Relaxed structures: Ia-3 Mg3P2(110) on P-4m2 InGaAs2(112) [zincblende (110)]

1 cell of Mg3P2(110) on 2 of InGaAs2(112), with [1-1-1] along [20-1]; the film is strained by −1.7% and −2.4% in the plane and +1.4% along its normal. The learned potential PET-MAD placed the film on the substrate, for up to three pairs of terminations. DFT then relaxed up to 6 Å on each side of the interface, with the rest of the substrate held and the rest of the film rigid, and the same atoms of each slab alone.

The interface (44 As, 22 Ga, 22 In, 60 Mg and 40 P atoms), relaxed in r2SCAN+rVV10:
188
Lattice="5.8388 8.3214 0 -5.8388 8.3214 0 0 0 56" pbc="T T F"
As -1.529 9.999 6.606
As 4.31 9.999 6.606
As -1.758 6.077 6.767
As 4.081 6.077 6.767
In -0.413 3.92 7.345
In -0.413 12.241 7.345
Ga -0.419 8.002 7.411
Ga 5.42 8.002 7.411
As -4.373 7.96 8.947
As 1.466 7.96 8.947
In -2.896 10.122 8.88
In 2.943 10.122 8.88
Ga -2.912 5.968 8.957
Ga 2.927 5.968 8.957
As 1.476 3.971 9.115
As 1.476 12.292 9.115
As -1.469 5.916 10.998
As -1.469 14.237 10.998
Ga -0.017 3.903 11.111
In -0.018 8.094 11.116
As -1.506 10.242 11.139
As 4.333 10.242 11.139
Ga -0.017 12.225 11.111
In -0.018 16.416 11.116
As 1.46 3.852 13.086
As 1.46 12.174 13.086
In -2.919 6.018 13.17
In 2.919 6.018 13.17
Ga -2.919 10.178 13.17
Ga 2.919 10.178 13.17
As -4.379 8.183 13.254
As 1.46 8.183 13.254
As -1.46 10.125 15.167
As 4.379 10.125 15.167
In 0 3.969 15.25
As -1.46 6.135 15.334
Ga 0 8.13 15.25
In 0 12.291 15.25
As -1.46 14.456 15.334
Ga 0 16.451 15.25
As -4.379 8.077 17.247
As 1.46 8.077 17.247
Ga -2.919 6.082 17.331
Ga 2.919 6.082 17.331
In -2.919 10.242 17.331
In 2.919 10.242 17.331
As 1.46 4.086 17.414
As 1.46 12.408 17.414
As -1.46 6.028 19.327
As -1.46 14.35 19.327
Ga 0 4.033 19.411
In 0 8.194 19.411
Ga 0 12.354 19.411
In 0 16.515 19.411
As -1.46 10.359 19.494
As 4.379 10.359 19.494
As 1.46 3.98 21.407
As 1.46 12.301 21.407
In -2.919 6.145 21.491
In 2.919 6.145 21.491
Ga -2.919 10.306 21.491
Ga 2.919 10.306 21.491
As -4.379 8.311 21.575
As 1.46 8.311 21.575
As -1.463 10.246 23.466
As 4.378 10.249 23.492
Ga -0.013 16.568 23.545
In 0.017 4.085 23.594
As -1.447 6.247 23.643
Ga -0.008 8.25 23.561
In 0.009 12.399 23.574
As -1.457 14.563 23.652
As -4.334 8.176 25.486
Ga 2.878 6.201 25.605
As 1.422 8.175 25.571
In 2.869 10.336 25.622
In -2.886 10.361 25.644
Ga -2.87 6.174 25.655
As 1.476 12.54 25.726
As 1.46 4.188 25.782
In 5.762 8.269 27.509
Ga -0.08 4.174 27.738
As -1.556 6.12 27.717
As 4.229 6.097 27.684
In -0.047 8.247 27.742
As -1.393 10.475 27.739
Ga -0.021 12.483 27.687
As 4.329 10.47 27.817
Mg 2.441 6.075 29.663
Mg -3.016 10.442 29.697
P -4.455 8.279 29.761
Mg 2.467 10.503 29.79
P 1.135 12.601 29.751
P 1.013 3.994 29.937
Mg -2.983 6.126 29.853
P 1.304 8.284 29.887
Mg -0.237 14.704 30.029
Mg -0.263 1.781 30.17
Mg -0.42 8.362 31.689
P 3.941 6.013 31.833
Mg -0.29 12.22 31.793
Mg -0.711 4.305 31.905
Mg 2.708 8.17 32.039
P 3.915 10.403 32.001
P -1.992 10.346 32.051
P -1.979 6.4 32.195
Mg -3.592 8.389 32.219
Mg 2.403 4.075 32.265
P 1.004 8.472 33.924
Mg -0.344 1.849 34.009
Mg -0.755 14.576 34.04
P 0.734 4.145 34.125
Mg 2.39 10.638 34.053
Mg -3.451 5.922 34.239
P 0.685 12.432 34.16
Mg -0.362 6.433 34.266
Mg -0.764 10.277 34.297
P -4.855 8.098 34.368
Mg 2.398 4.196 36.027
Mg 2.269 8.153 36.079
P 3.874 10.19 36.085
Mg -0.716 3.995 36.344
P -1.936 6.208 36.299
P 3.906 6.207 36.301
Mg -3.157 8.417 36.255
P -1.909 10.544 36.513
Mg -0.3 12.58 36.519
Mg 5.411 8.222 36.572
P 0.982 4.307 38.231
Mg -3.52 5.995 38.309
Mg -0.414 6.473 38.343
Mg 2.725 10.426 38.312
P -4.604 8.284 38.443
P 1.28 8.283 38.445
Mg -0.42 10.094 38.542
Mg 2.732 6.137 38.579
Mg -3.519 10.572 38.579
P 0.977 12.262 38.658
Mg 5.417 8.357 40.318
Mg -0.301 3.994 40.369
P -1.91 6.025 40.372
Mg -0.716 12.583 40.547
Mg -3.154 8.152 40.631
P -1.936 10.367 40.589
P 3.904 10.368 40.587
P 3.878 6.388 40.805
Mg 2.273 8.418 40.809
Mg 2.39 12.38 40.858
P -4.849 8.471 42.519
Mg -0.762 6.274 42.598
Mg -0.354 10.163 42.6
Mg -3.454 10.638 42.634
P 0.689 4.129 42.734
P 0.733 12.45 42.736
Mg 2.385 5.939 42.834
Mg -0.759 1.985 42.866
P 0.985 8.106 42.948
Mg -0.349 14.738 42.87
Mg 2.398 12.517 44.607
Mg -3.57 8.153 44.658
P -1.97 10.191 44.674
Mg 2.702 8.439 44.819
P -1.936 6.216 44.87
P 3.888 6.207 44.864
Mg -0.718 12.319 44.893
Mg -0.318 4.252 45.088
Mg -0.407 8.218 45.137
P 3.937 10.558 45.077
P 0.989 12.646 46.773
Mg 2.329 5.983 46.895
Mg -3.184 10.436 46.875
Mg -0.441 14.769 46.916
P -4.643 8.306 46.984
P 1.277 8.294 47.049
Mg -0.509 1.789 47.219
Mg -3.104 6.188 47.175
Mg 2.349 10.611 47.219
P 0.879 3.99 47.308
Mg -0.597 8.274 48.652
Mg -0.431 12.218 48.728
Mg -1.108 4.31 48.956
P 3.981 5.952 49.002
Mg 3.084 8.196 48.982
Mg 2.463 4.039 49.233
Mg -3.523 8.361 49.246
P -1.975 10.341 49.182
P 3.842 10.418 49.233
P -2.035 6.46 49.435

The strained slab of Ia-3 Mg3P2(110) alone (60 Mg and 40 P atoms), relaxed in r2SCAN+rVV10:
100
Lattice="5.8388 8.3214 0 -5.8388 8.3214 0 0 0 33.6" pbc="T T F"
P 0.893 12.658 6.833
P -4.431 8.242 7.1
P 1.209 8.338 7.062
Mg -3.126 10.374 7.165
Mg -0.298 14.769 7.249
P 0.964 3.839 7.3
Mg 1.927 6.067 7.258
Mg 2.014 10.603 7.407
Mg -3.256 5.977 7.502
Mg -0.228 1.673 7.62
P 3.857 6.027 9.049
Mg -0.381 8.338 8.952
Mg -0.276 12.326 9.046
Mg -0.665 4.275 9.242
Mg 2.634 8.211 9.241
P -1.891 10.347 9.327
P 3.843 10.445 9.281
P -1.921 6.384 9.548
Mg -3.546 8.401 9.541
Mg 2.382 3.987 9.553
P 1.012 8.464 11.242
Mg -0.372 1.845 11.318
Mg -0.801 14.595 11.3
Mg 2.36 10.634 11.383
P 0.746 4.119 11.457
P 0.667 12.455 11.45
Mg -3.455 5.921 11.562
Mg -0.323 6.42 11.607
Mg -0.739 10.274 11.6
P -4.866 8.1 11.66
Mg 2.401 4.195 13.328
Mg 2.272 8.153 13.38
P 3.877 10.189 13.386
Mg -0.713 3.994 13.645
P -1.933 6.208 13.6
P 3.909 6.206 13.602
Mg -3.154 8.417 13.556
P -1.905 10.544 13.814
Mg -0.297 12.579 13.82
Mg 5.414 8.221 13.873
P 0.985 4.307 15.532
Mg -3.517 5.995 15.61
Mg -0.411 6.473 15.644
Mg 2.728 10.426 15.613
P -4.601 8.284 15.745
P 1.283 8.283 15.746
Mg -0.417 10.094 15.843
Mg 2.735 6.137 15.88
Mg -3.515 10.571 15.88
P 0.98 12.261 15.959
Mg 5.42 8.356 17.619
Mg -0.298 3.994 17.67
P -1.907 6.025 17.672
Mg -0.713 12.582 17.848
Mg -3.151 8.151 17.932
P -1.933 10.367 17.89
P 3.907 10.367 17.888
P 3.881 6.387 18.106
Mg 2.277 8.418 18.11
Mg 2.394 12.379 18.16
P -4.846 8.471 19.819
Mg -0.759 6.274 19.899
Mg -0.351 10.162 19.901
Mg -3.451 10.637 19.935
P 0.693 4.128 20.035
P 0.736 12.449 20.036
Mg 2.388 5.939 20.135
Mg -0.756 1.985 20.166
P 0.988 8.105 20.249
Mg -0.345 14.738 20.171
Mg 2.401 12.517 21.908
Mg -3.567 8.153 21.959
P -1.967 10.191 21.975
Mg 2.705 8.439 22.119
P -1.933 6.216 22.17
P 3.891 6.207 22.165
Mg -0.715 12.319 22.194
Mg -0.315 4.252 22.389
Mg -0.404 8.217 22.438
P 3.94 10.558 22.378
P 0.992 12.646 24.074
Mg 2.332 5.983 24.196
Mg -3.181 10.436 24.176
Mg -0.438 14.768 24.217
P -4.64 8.305 24.285
P 1.28 8.293 24.35
Mg -0.505 1.789 24.52
Mg -3.101 6.187 24.476
Mg 2.352 10.61 24.52
P 0.883 3.989 24.609
Mg -0.594 8.274 25.953
Mg -0.428 12.217 26.029
Mg -1.105 4.309 26.257
P 3.984 5.952 26.303
Mg 3.087 8.195 26.283
Mg 2.466 4.038 26.534
Mg -3.52 8.361 26.547
P -1.972 10.34 26.483
P 3.845 10.417 26.534
P -2.032 6.46 26.736

The interface (44 As, 22 Ga, 22 In, 60 Mg and 40 P atoms), relaxed in r2SCAN+rVV10:
188
Lattice="5.8388 8.3214 0 -5.8388 8.3214 0 0 0 56" pbc="T T F"
As -1.529 9.999 6.567
As 4.31 9.999 6.567
As -1.758 6.077 6.728
As 4.081 6.077 6.728
In -0.413 3.92 7.307
In -0.413 12.241 7.307
Ga -0.419 8.002 7.372
Ga 5.42 8.002 7.372
In -2.896 10.122 8.842
In 2.943 10.122 8.842
Ga -2.912 5.968 8.918
Ga 2.927 5.968 8.918
As -4.373 7.96 8.908
As 1.466 7.96 8.908
As 1.476 3.971 9.077
As 1.476 12.292 9.077
As -1.469 5.916 10.959
As -1.469 14.237 10.959
Ga -0.017 3.903 11.072
In -0.018 8.094 11.078
As -1.506 10.242 11.101
As 4.333 10.242 11.101
Ga -0.017 12.225 11.072
In -0.018 16.416 11.078
As 1.46 3.852 13.048
As 1.46 12.174 13.048
In -2.919 6.018 13.132
In 2.919 6.018 13.132
Ga -2.919 10.178 13.132
Ga 2.919 10.178 13.132
As -4.379 8.183 13.216
As 1.46 8.183 13.216
As -1.46 10.125 15.128
As 4.379 10.125 15.128
In 0 3.969 15.212
Ga 0 8.13 15.212
In 0 12.291 15.212
Ga 0 16.451 15.212
As -1.46 6.135 15.296
As -1.46 14.456 15.296
As -4.379 8.077 17.208
As 1.46 8.077 17.208
Ga -2.919 6.082 17.292
Ga 2.919 6.082 17.292
In -2.919 10.242 17.292
In 2.919 10.242 17.292
As 1.46 4.086 17.376
As 1.46 12.408 17.376
As -1.46 6.028 19.288
As -1.46 14.35 19.288
Ga 0 4.033 19.372
In 0 8.194 19.372
Ga 0 12.354 19.372
In 0 16.515 19.372
As -1.46 10.359 19.456
As 4.379 10.359 19.456
As 1.46 3.98 21.369
As 1.46 12.301 21.369
In -2.919 6.145 21.452
In 2.919 6.145 21.452
As -4.379 8.311 21.536
As 1.46 8.311 21.536
Ga -2.919 10.306 21.452
Ga 2.919 10.306 21.452
As -1.462 10.236 23.432
Ga -0.003 8.24 23.519
As 4.368 10.244 23.462
In -0.009 12.404 23.516
Ga -0.008 16.569 23.52
In 0.017 4.07 23.553
As -1.438 6.24 23.588
As 4.376 6.247 23.622
As -4.364 8.141 25.494
As 1.458 8.177 25.504
Ga -2.87 6.169 25.585
Ga 2.891 6.183 25.595
In -2.951 10.339 25.563
In 2.888 10.351 25.622
As 1.454 4.189 25.746
As 1.466 12.54 25.652
In 5.686 8.294 27.509
As -1.541 6.097 27.622
In -0.028 8.2 27.634
Ga -0.045 12.54 27.587
Ga -0.102 4.098 27.695
As 4.181 6.108 27.712
As -1.409 10.464 27.676
As 4.254 10.468 27.827
Mg -3.08 6.252 29.641
Mg -3.207 10.322 29.562
Mg 2.349 6.109 29.705
P 1.142 12.631 29.654
P -4.709 8.272 29.833
P 1.021 3.968 29.914
P 1.144 8.269 29.908
Mg -0.019 10.487 30.027
Mg -0.53 1.869 30.175
Mg -0.347 14.544 30.217
P -1.851 10.177 31.785
Mg -0.435 7.964 31.858
Mg 2.693 8.505 31.859
Mg 2.256 12.36 31.885
Mg -0.431 4.409 32.048
P -2.162 6.184 32.037
P 3.747 6.211 31.985
Mg 2.677 3.934 32.1
Mg -3.572 8.337 32.15
P 4.023 10.557 32.27
P 1.038 8.461 33.918
Mg -0.578 10.483 33.928
Mg -0.433 14.449 33.873
Mg -0.122 1.915 34.126
P 1.09 4.13 34.117
Mg 2.297 6.346 34.186
P 1.066 12.427 34.151
Mg -3.13 6.047 34.387
P -4.731 8.095 34.37
Mg 2.58 10.414 34.438
P 3.997 6.02 36.084
Mg 2.601 3.853 36.199
Mg -0.498 4.328 36.165
Mg -0.09 8.217 36.163
P -1.542 10.362 36.299
P 4.253 10.362 36.3
Mg 5.335 8.074 36.435
Mg -3.237 8.552 36.399
Mg -0.093 12.505 36.431
P -1.837 6.385 36.513
P 1.113 4.301 38.23
Mg 2.717 6.338 38.224
Mg 2.588 10.295 38.172
Mg -3.535 6.074 38.4
P -4.755 8.283 38.443
P 1.081 8.284 38.446
Mg -0.136 2.175 38.488
Mg -0.424 6.269 38.717
Mg -0.552 10.232 38.664
P 1.056 12.268 38.658
P 4.005 10.184 40.375
Mg 2.261 4.065 40.456
Mg 5.401 8.018 40.487
Mg -3.172 8.496 40.454
P -2.087 6.207 40.588
P 3.707 6.208 40.589
Mg 2.255 8.354 40.724
Mg 2.666 12.24 40.724
Mg -0.432 12.718 40.687
P -1.83 10.551 40.803
Mg -0.552 2.175 42.513
Mg -0.43 6.134 42.463
P -4.782 8.466 42.516
P 1.083 4.123 42.732
Mg -0.136 10.23 42.691
P 1.084 12.445 42.733
Mg -3.538 6.34 42.775
Mg 2.713 6.073 42.954
P 1.108 8.103 42.95
Mg -3.243 10.433 43.003
P -1.822 6.021 44.667
Mg 5.719 8.196 44.721
Mg -0.531 12.651 44.718
Mg 2.605 12.166 44.761
Mg 2.633 8.547 44.936
P -1.596 10.354 44.869
P 4.316 10.374 44.872
Mg -0.052 4.192 45.026
Mg -0.472 8.086 45.006
P 3.984 6.379 45.075
Mg -3.158 6.311 46.772
Mg -3.239 10.228 46.763
P 1.062 12.616 46.769
P -4.802 8.264 46.99
P 1.16 8.366 47.034
Mg 2.364 6.131 47.075
Mg -0.183 10.505 47.081
Mg -0.565 1.929 47.274
P 1.139 3.948 47.269
Mg -0.465 14.575 47.365
Mg -0.62 7.899 48.68
Mg 2.413 12.211 48.803
Mg 2.996 8.518 48.907
P -1.815 10.072 49.013
Mg -0.539 4.356 49.083
Mg -3.55 8.284 49.14
Mg -2.751 12.308 49.059
P -2.261 6.153 49.203
P 3.797 6.255 49.25
P 4.099 10.578 49.473

The strained slab of Ia-3 Mg3P2(110) alone (60 Mg and 40 P atoms), relaxed in r2SCAN+rVV10:
100
Lattice="5.8388 8.3214 0 -5.8388 8.3214 0 0 0 33.6" pbc="T T F"
P 1.183 12.67 6.824
Mg -3.175 6.268 7.031
P 1.112 8.311 7.034
Mg -3.349 10.262 7.04
P -4.75 8.24 7.088
P 0.977 3.865 7.277
Mg 1.914 6.098 7.289
Mg 0.218 10.529 7.316
Mg -0.453 1.811 7.543
Mg -0.26 14.482 7.621
P -1.757 10.208 8.96
Mg -0.375 8.001 9.054
Mg 2.612 8.519 9.055
Mg 2.23 12.404 9.108
P 3.694 6.194 9.224
P -2.086 6.208 9.305
Mg 2.628 3.882 9.381
Mg -0.431 4.358 9.372
Mg -3.551 8.338 9.407
P 3.982 10.546 9.523
Mg -0.46 14.444 11.142
P 1.021 8.455 11.197
Mg -0.562 10.48 11.188
Mg -0.145 1.899 11.39
P 1.086 4.108 11.424
P 1.065 12.437 11.416
Mg 2.269 6.342 11.463
Mg -3.131 6.051 11.646
P -4.735 8.091 11.623
Mg 2.56 10.4 11.703
P 3.987 6.016 13.346
Mg -0.508 4.325 13.427
Mg -0.1 8.213 13.425
Mg 2.591 3.85 13.462
P -1.552 10.358 13.562
P 4.243 10.359 13.563
Mg 5.325 8.071 13.697
Mg -3.247 8.548 13.661
Mg -0.103 12.502 13.693
P -1.847 6.382 13.775
Mg 2.578 10.292 15.434
P 1.102 4.298 15.492
Mg 2.707 6.334 15.486
Mg -3.545 6.07 15.662
P -4.766 8.279 15.706
P 1.071 8.281 15.708
Mg -0.147 2.171 15.751
Mg -0.563 10.229 15.926
P 1.046 12.264 15.92
Mg -0.435 6.266 15.979
P 3.995 10.18 17.638
Mg 2.251 4.061 17.719
Mg 5.391 8.014 17.75
Mg -3.182 8.492 17.716
P -2.098 6.203 17.851
P 3.696 6.204 17.852
Mg -0.442 12.714 17.949
Mg 2.244 8.35 17.986
Mg 2.656 12.237 17.986
P -1.84 10.547 18.065
Mg -0.44 6.131 19.725
Mg -0.562 2.172 19.776
P -4.792 8.462 19.779
P 1.072 4.12 19.994
Mg -3.548 6.336 20.038
Mg -0.147 10.226 19.954
P 1.073 12.441 19.996
Mg 2.703 6.069 20.216
P 1.098 8.1 20.212
Mg -3.253 10.429 20.266
P -1.832 6.017 21.929
Mg 5.709 8.192 21.983
Mg 2.595 12.162 22.024
Mg -0.541 12.647 21.98
P -1.606 10.35 22.132
P 4.305 10.37 22.134
Mg 2.623 8.544 22.198
Mg -0.062 4.189 22.289
P 3.974 6.376 22.337
Mg -0.482 8.082 22.269
Mg -3.169 6.308 24.035
Mg -3.25 10.225 24.026
P 1.052 12.612 24.031
Mg 2.354 6.127 24.338
P -4.812 8.261 24.252
P 1.15 8.363 24.296
Mg -0.193 10.501 24.343
Mg -0.576 1.926 24.536
P 1.129 3.945 24.532
Mg -0.475 14.571 24.628
Mg -0.63 7.895 25.942
Mg 2.403 12.207 26.066
Mg 2.986 8.514 26.17
Mg -0.549 4.353 26.345
P -1.825 10.068 26.275
Mg -2.761 12.304 26.322
Mg -3.56 8.28 26.402
P -2.271 6.149 26.465
P 3.786 6.252 26.512
P 4.089 10.575 26.735
